Relaxed structures from a DFT study of an ordered monolayer of the alkyne C12H5F17 (R-C≡CH → RCC* + ½ H2, R = 1H,1H,2H,2H-perfluorodecyl) on bare W(110)

They can include metastable forms, forms that only their symmetry keeps from distorting, and reference structures, such as a clean host or a free molecule. Many lattices were held, and may come from another functional. Learned potentials proposed many of the starting structures, and made any amorphous part.

A slab (12 C, 17 F, 4 H and 16 W atoms), relaxed in rev-vdW-DF2 with the first 8 atoms held:
49
Lattice="5.4756 0 0 -1.8252 5.1624 0 0 0 42" pbc="T T F"
W 0.913 1.291 1
W 3.65 1.291 1
W 0 3.872 1
W 2.738 3.872 1
W 0 0 3.235
W 2.738 0 3.235
W -0.913 2.581 3.235
W 1.825 2.581 3.235
W 0.914 1.294 5.512
W 3.655 1.288 5.453
W 0 3.873 5.498
W 2.736 3.871 5.511
W 2.751 0.028 7.711
W 5.459 0.012 7.739
W 1.84 2.574 7.677
W 4.545 2.562 7.712
C -0.575 4.28 9.038
C 0.572 3.485 9.244
H 2.136 2.521 10.376
C 1.204 3.096 10.568
H -0.172 1.429 10.877
H 1.516 4.017 11.091
C 0.275 2.259 11.455
H -0.542 2.881 11.858
F 2.007 0.761 12.106
C 1.072 1.667 12.601
F 3.286 5.001 13.02
F 1.787 2.655 13.239
C 0.203 0.917 13.657
F 4.675 1.761 14.049
F 0.114 4.705 14.518
C 0.966 0.412 14.931
F 3.124 3.778 15.419
F 1.557 1.482 15.532
C 3.719 4.856 16.003
F 4.576 0.567 16.41
F -0.002 3.487 16.872
C -0.966 4.369 17.274
F 3.026 2.573 17.797
F 1.461 0.285 17.852
C 3.62 3.664 18.361
F 2.648 4.533 18.772
F -0.117 2.282 19.254
C -1.067 3.189 19.63
F 2.871 1.439 20.247
F -0.452 4.257 20.212
C 3.529 2.512 20.733
F 2.633 3.386 21.242
F 4.347 2.102 21.73

A slab (12 C, 17 F, 4 H and 16 W atoms), relaxed in rev-vdW-DF2 with the first 8 atoms held:
49
Lattice="-5.4756 0 0 -0.9126 -5.1624 0 0 0 42" pbc="T T F"
W -5.476 -3.872 1
W -2.738 -3.872 1
W -3.65 -1.291 1
W -0.913 -1.291 1
W -4.563 -2.581 3.235
W -1.825 -2.581 3.235
W -2.738 0 3.235
W 0 0 3.235
W -5.481 -3.858 5.47
W -2.744 -3.882 5.484
W -3.646 -1.288 5.515
W -0.913 -1.295 5.497
W -3.648 -5.14 7.688
W -4.563 -2.628 7.734
W -1.853 -2.567 7.717
W -5.463 -0.001 7.676
C -0.322 -1.691 9.037
C -1.459 -0.88 9.252
H -3.628 -4.67 10.32
C -1.976 -0.304 10.556
H -3.415 -1.895 10.998
H -2.047 -4.958 11.059
C -2.641 -1.301 11.517
H -1.901 -1.99 11.956
F -5.239 -4.885 12.074
C -3.306 -0.496 12.619
F -3.306 -4.777 13.165
F -5.016 -1.994 13.289
C -3.925 -1.323 13.789
F -3 -2.244 14.191
F -6.066 -4.614 14.605
C -4.353 -0.472 15.039
F -4.136 -5.11 15.595
F -0.812 -1.732 15.631
C -5.12 -1.264 16.157
F -4.35 -2.325 16.539
F -1.663 -4.503 17.038
C -5.46 -0.401 17.431
F -5.209 -5.094 17.966
F -1.922 -1.665 18.041
C -0.756 -1.18 18.558
F -5.46 -2.23 18.969
F -2.841 -4.451 19.442
C -1.106 -0.312 19.817
F -6.35 -4.952 20.345
F -2.988 -1.632 20.546
C -1.828 -1.086 20.971
F -1.039 -2.061 21.47
F -2.103 -0.204 21.96

A slab (12 C, 17 F, 4 H and 16 W atoms), relaxed in rev-vdW-DF2 with the first 8 atoms held:
49
Lattice="5.4756 0 0 -1.8252 5.1624 0 0 0 42" pbc="T T F"
W 0.913 1.291 1
W 3.65 1.291 1
W 0 3.872 1
W 2.738 3.872 1
W 0 0 3.235
W 2.738 0 3.235
W -0.913 2.581 3.235
W 1.825 2.581 3.235
W 0.918 1.288 5.453
W 3.652 1.294 5.512
W -0.003 3.871 5.512
W 2.737 3.873 5.498
W 0.013 0.026 7.713
W 2.721 0.011 7.741
W -0.899 2.573 7.676
W 1.806 2.561 7.711
C 2.161 4.277 9.041
C 3.308 3.48 9.244
H -0.598 2.517 10.368
C 3.94 3.081 10.565
H 2.609 1.374 10.858
H -1.235 3.998 11.101
C 3.017 2.222 11.438
H 2.173 2.823 11.816
F 4.788 0.799 12.154
C 3.803 1.672 12.61
F 0.633 4.936 13.004
F 4.457 2.696 13.255
C 2.939 0.888 13.647
F 1.875 1.677 13.996
F 2.86 4.749 14.618
C 3.677 0.449 14.959
F 4.217 1.561 15.534
F 0.263 3.886 15.458
C 0.948 4.913 16.036
F 1.879 0.664 16.506
F 2.314 3.15 16.837
C 1.774 4.332 17.245
F 4.612 0.022 17.562
F -0.382 3.874 18.217
C 0.92 4.098 18.554
F 0.864 1.759 18.888
F 2.826 0.065 19.315
F 2.751 2.827 19.434
C 1.386 2.894 19.43
C 0.929 2.959 20.925
F -0.393 3.228 21.01
F 1.166 1.757 21.501
F 1.617 3.901 21.603

A slab (12 C, 17 F, 4 H and 20 W atoms), relaxed in rev-vdW-DF2 with the first 10 atoms held:
53
Lattice="-6.3882 2.5812 0 -0.9126 -5.1624 0 0 0 42" pbc="T T F"
W -2.738 -3.872 1
W -6.388 -1.291 1
W -3.65 -1.291 1
W -0.913 -1.291 1
W -4.563 1.291 1
W -4.563 -2.581 3.235
W -1.825 -2.581 3.235
W -5.476 0 3.235
W -2.738 0 3.235
W 0 0 3.235
W -2.736 -3.852 5.474
W -6.387 -1.297 5.508
W -3.65 -1.294 5.498
W -0.915 -1.28 5.497
W -4.565 1.275 5.475
W -4.593 -2.568 7.705
W -1.804 -2.633 7.747
W -5.469 0.033 7.705
W -2.72 0.009 7.68
W -6.386 2.57 7.664
C -3.073 -1.699 9.012
C -4.187 -0.87 9.274
H -6.453 -1.588 10.508
H -4.963 0.641 10.575
C -4.619 -0.405 10.665
C -5.753 -1.242 11.29
H -3.737 -0.394 11.328
F -0.675 -1.861 11.596
H -5.363 -2.125 11.822
F -2.2 -4.111 12.024
C -6.529 -0.374 12.262
C -1.32 -3.676 12.985
F -5.673 0.122 13.223
F -2.656 -1.736 13.35
F -7.19 -2.184 13.63
F -3.305 1.285 13.851
C -2.107 -2.799 14.023
C -3.275 -3.532 14.779
F -1.223 -2.331 14.946
F -4.439 -1.519 15.312
F -1.878 0.498 15.365
F -5.152 1.378 15.756
C -3.958 -2.656 15.897
C -5.138 -3.361 16.66
F -3.014 -2.32 16.821
F -6.43 -1.383 17.055
F -3.722 0.718 17.325
C -5.866 -2.444 17.704
F -0.67 -1.029 17.683
C -6.1 2.02 18.51
F -4.96 -1.98 18.612
F -1.178 -4.804 19.335
F -5.623 1.001 19.257

A slab (12 C, 17 F, 4 H and 20 W atoms), relaxed in rev-vdW-DF2 with the first 10 atoms held:
53
Lattice="-6.3882 2.5812 0 -0.9126 -5.1624 0 0 0 42" pbc="T T F"
W -2.738 -3.872 1
W -6.388 -1.291 1
W -3.65 -1.291 1
W -0.913 -1.291 1
W -4.563 1.291 1
W -4.563 -2.581 3.235
W -1.825 -2.581 3.235
W -5.476 0 3.235
W -2.738 0 3.235
W 0 0 3.235
W -2.734 -3.853 5.474
W -6.389 -1.298 5.51
W -3.65 -1.293 5.497
W -0.913 -1.279 5.5
W -4.569 1.273 5.477
W -4.59 -2.573 7.695
W -1.803 -2.632 7.741
W -5.471 0.03 7.711
W -2.726 0.007 7.681
W -6.388 2.572 7.675
C -3.073 -1.7 9.008
C -4.199 -0.883 9.259
H -5.431 0.305 10.588
C -4.657 -0.477 10.657
F -0.92 -5.1 10.811
H -4.876 -2.622 11.087
H -3.792 -0.011 11.16
C -5.166 -1.651 11.524
F -0.868 -3.02 11.58
C -6.682 -1.682 11.731
H -4.691 -1.597 12.514
F -1.919 -0.499 12.661
C -7.059 -2.179 13.163
F -5.613 1.729 13.337
F -2.719 -3.564 13.37
C -1.281 0.347 13.527
F -6.455 -1.321 14.044
F -3.89 -0.623 14.672
F -1.328 -1.514 14.999
C -1.574 -0.172 14.992
F -4.241 -3.762 15.406
C -3.039 0.071 15.491
F -1.651 -4.724 15.883
F -5.323 -1.621 16.844
F -5.493 0.591 16.767
C -3.299 -0.366 16.981
F -2.737 -1.587 17.215
C -4.825 -0.454 17.34
F -2.708 0.551 17.802
C -5.136 -0.421 18.871
F -6.441 -0.727 19.052
F -4.907 0.805 19.386
F -4.38 -1.329 19.529

A slab (12 C, 17 F, 4 H and 20 W atoms), relaxed in rev-vdW-DF2 with the first 10 atoms held:
53
Lattice="-6.3882 2.5812 0 -0.9126 -5.1624 0 0 0 42" pbc="T T F"
W -2.738 -3.872 1
W -6.388 -1.291 1
W -3.65 -1.291 1
W -0.913 -1.291 1
W -4.563 1.291 1
W -4.563 -2.581 3.235
W -1.825 -2.581 3.235
W -5.476 0 3.235
W -2.738 0 3.235
W 0 0 3.235
W -2.737 -3.874 5.499
W -6.389 -1.282 5.498
W -3.653 -1.307 5.476
W -0.91 -1.271 5.474
W -4.563 1.283 5.509
W -4.555 -2.554 7.707
W -1.809 -2.573 7.68
W -5.473 -0.017 7.665
W -2.77 0.013 7.708
W -6.367 2.527 7.747
C -2.162 -4.28 9.007
C -3.272 -3.449 9.287
H -4.749 1.37 10.456
C -3.636 -2.995 10.705
H -3.749 -1.897 10.677
C -4.018 1.546 11.265
H -2.79 -3.213 11.378
F -5.969 -1.512 11.561
H -3.824 0.583 11.762
F -0.466 -0.994 12.049
C -5.574 -2.655 12.242
C -5.905 1.927 12.989
F -4.667 -2.246 13.204
F -1.385 -3.687 13.371
F -5.499 0.795 13.638
F -2.58 0.216 13.848
C -1.106 -4.854 14.019
F -1.549 -1.572 14.645
C -1.548 -0.215 14.64
F -6.61 -2.026 15.029
F -3.84 -1.03 15.983
C -1.81 0.257 16.111
F -4.012 1.176 16.149
F -2.393 -3.59 16.237
C -3.307 0.083 16.566
F -1.008 -0.486 16.93
F -5.829 -0.444 17.877
C -3.469 -0.057 18.116
F -3.124 -1.325 18.48
C -4.92 0.214 18.633
F -5.195 1.536 18.607
F -2.638 0.829 18.742
F -5.021 -0.221 19.909

A slab (20 W atoms), relaxed in rev-vdW-DF2 with the first 10 atoms held:
20
Lattice="-6.3882 2.5812 0 -0.9126 -5.1624 0 0 0 42" pbc="T T F"
W -2.738 -3.872 1
W -6.388 -1.291 1
W -3.65 -1.291 1
W -0.913 -1.291 1
W -4.563 1.291 1
W -4.563 -2.581 3.235
W -1.825 -2.581 3.235
W -5.476 0 3.235
W -2.738 0 3.235
W 0 0 3.235
W -2.737 -3.872 5.49
W -6.388 -1.291 5.49
W -3.65 -1.291 5.49
W -0.912 -1.29 5.489
W -4.563 1.291 5.49
W -4.563 -2.581 7.666
W -1.825 -2.582 7.666
W -5.476 0 7.666
W -2.738 0 7.665
W 0 0 7.666

A slab (12 C, 17 F, 4 H and 24 W atoms), relaxed in rev-vdW-DF2 with the first 12 atoms held:
57
Lattice="-4.563 5.1624 0 -3.6504 -5.1624 0 0 0 42" pbc="T T F"
W -2.738 -3.872 1
W -6.388 -1.291 1
W -3.65 -1.291 1
W -0.913 -1.291 1
W -4.563 1.291 1
W -1.825 1.291 1
W -4.563 -2.581 3.235
W -1.825 -2.581 3.235
W -5.476 0 3.235
W -2.738 0 3.235
W 0 0 3.235
W -3.65 2.581 3.235
W -6.383 -1.292 5.506
W -3.654 -1.283 5.498
W -7.296 1.291 5.509
W -4.565 1.291 5.451
W -1.832 1.293 5.496
W -5.471 3.867 5.498
W -2.721 -0.025 7.648
W -1.843 -2.559 7.672
W -5.469 0.036 7.702
W -0.009 -0.001 7.711
W -3.676 2.543 7.69
W -4.526 -2.601 7.762
C -5.817 -1.707 9.023
C -6.951 -0.906 9.254
H -3.483 -4.654 10.443
H -5.248 3.016 10.516
C -7.513 -0.449 10.602
F -2.163 -0.055 10.951
H -6.669 -0.214 11.275
C -4.823 3.706 11.27
F -3.146 -2.346 11.858
C -1.411 -0.714 11.918
H -4.309 3.096 12.028
C -2.404 -1.597 12.736
F -0.932 0.265 12.769
F -3.876 0.279 12.963
F -5.535 -1.725 13.244
F -6.242 2.709 13.524
C -3.376 -0.786 13.663
C -4.59 -1.603 14.23
F -4.168 -2.845 14.593
F -2.656 -0.32 14.725
F -7.549 -0.735 14.895
F -5.262 0.438 15.292
C -5.246 -0.914 15.484
F -3.161 2.443 15.56
C -6.716 -1.375 15.77
F -4.479 -1.202 16.577
F -5.678 3.101 16.812
F -1.018 0.141 16.895
C -7.185 -1.066 17.236
C -5.087 4.16 17.415
F -6.681 0.141 17.633
F -3.054 3.123 18.058
F -0.816 -1.035 18.734

A slab (12 C, 17 F, 4 H and 24 W atoms), relaxed in rev-vdW-DF2 with the first 12 atoms held:
57
Lattice="5.4756 0 0 -2.7378 7.7436 0 0 0 42" pbc="T T F"
W 0.913 1.291 1
W 3.65 1.291 1
W 0 3.872 1
W 2.738 3.872 1
W -0.913 6.453 1
W 1.825 6.453 1
W 0 0 3.235
W 2.738 0 3.235
W -0.913 2.581 3.235
W 1.825 2.581 3.235
W -1.825 5.162 3.235
W 0.913 5.162 3.235
W 0.928 1.289 5.499
W 3.674 1.297 5.479
W -0.014 3.877 5.498
W 2.725 3.863 5.47
W -0.913 6.456 5.506
W 1.822 6.453 5.514
W 1.814 2.591 7.633
W -0.006 0.039 7.749
W 2.764 0.007 7.721
W 4.552 2.555 7.664
W 0.914 5.133 7.701
W 3.633 5.156 7.704
C -1.479 6.848 9.026
C -0.324 6.055 9.27
H 1.286 5.482 10.612
F 4.221 2.893 10.71
C 0.255 5.875 10.672
F 0.92 3.208 11.079
H 0.341 6.885 11.108
H -1.649 5.202 11.53
C -0.339 3.514 11.555
C -0.568 5.02 11.647
F 0.302 0.74 12.033
F 3.682 0.866 12.746
H -0.301 5.326 12.672
C -0.462 2.835 12.949
C 4.967 1.269 12.993
F 3.874 3.298 13.557
F 2.278 6.222 13.597
F 0.623 3.251 13.68
C -0.053 0.703 14.39
F 1.313 0.688 14.412
C 2.166 7.006 14.714
F 0.848 7.097 15.047
F -0.512 1.528 15.377
F -1.449 5.66 15.367
F 1.381 4.508 15.83
C 2.949 6.31 15.895
C 2.089 5.283 16.702
F -2.082 7.259 16.769
F 3.633 3.449 16.879
F 1.22 5.968 17.5
C 2.912 4.319 17.617
F 2.051 3.618 18.387
F -1.727 5.017 18.417

A slab (24 W atoms), relaxed in rev-vdW-DF2 with the first 12 atoms held:
24
Lattice="5.4756 0 0 -2.7378 7.7436 0 0 0 42" pbc="T T F"
W 0.913 1.291 1
W 3.65 1.291 1
W 0 3.872 1
W 2.738 3.872 1
W -0.913 6.453 1
W 1.825 6.453 1
W 0 0 3.235
W 2.738 0 3.235
W -0.913 2.581 3.235
W 1.825 2.581 3.235
W -1.825 5.162 3.235
W 0.913 5.162 3.235
W 0.913 1.29 5.491
W 3.651 1.29 5.491
W 0 3.872 5.491
W 2.738 3.872 5.491
W -0.912 6.453 5.491
W 1.825 6.453 5.491
W 0 0 7.667
W 2.738 0 7.666
W -0.912 2.581 7.666
W 1.825 2.582 7.666
W -1.825 5.163 7.667
W 0.913 5.163 7.667

A slab (12 C, 17 F, 4 H and 24 W atoms), relaxed in rev-vdW-DF2 with the first 12 atoms held:
57
Lattice="0 7.7436 0 -5.4756 0 0 0 0 42" pbc="T T F"
W -4.563 1.291 1
W -1.825 1.291 1
W -2.738 3.872 1
W 0 3.872 1
W -3.65 6.453 1
W -0.913 6.453 1
W -2.738 0 3.235
W 0 0 3.235
W -3.65 2.581 3.235
W -0.913 2.581 3.235
W -4.563 5.162 3.235
W -1.825 5.162 3.235
W -4.55 1.299 5.468
W -1.808 1.288 5.502
W -2.756 3.866 5.473
W -0.02 3.873 5.498
W -3.649 6.455 5.516
W -0.913 6.452 5.5
W -3.645 2.578 7.637
W -5.459 0.019 7.709
W -2.738 0.026 7.701
W -0.907 2.594 7.654
W -4.561 5.123 7.748
W -1.857 5.157 7.714
C -0.338 6.055 9.02
C -1.479 6.85 9.278
H -2.705 0.332 10.57
C -1.953 7.269 10.667
F -1.769 4.035 10.837
H -3.503 5.771 11.043
H -1.093 7.716 11.198
C -2.599 6.173 11.53
C -1.691 4.995 11.84
F -0.368 5.387 11.933
H -2.916 6.628 12.484
F -0.198 2.793 12.66
F -2.237 1.924 12.752
C -2.03 4.268 13.174
C -1.387 2.836 13.323
F -3.387 4.137 13.278
F -5.409 0.497 13.998
F -1.608 5.068 14.203
F -1.964 0.176 14.837
C -1.135 2.412 14.809
C -0.804 0.881 14.983
F -0.092 3.146 15.295
F -2.258 2.697 15.531
F -4.725 6.184 15.682
C -0.163 0.532 16.374
F -4.392 1.086 16.424
F -1.237 6.156 16.686
C -0.009 6.746 16.67
F -0.94 1.09 17.35
C -4.807 6.404 18.039
F -4.728 5.057 18.143
F -3.562 6.917 18.122
F -0.07 6.876 19.067
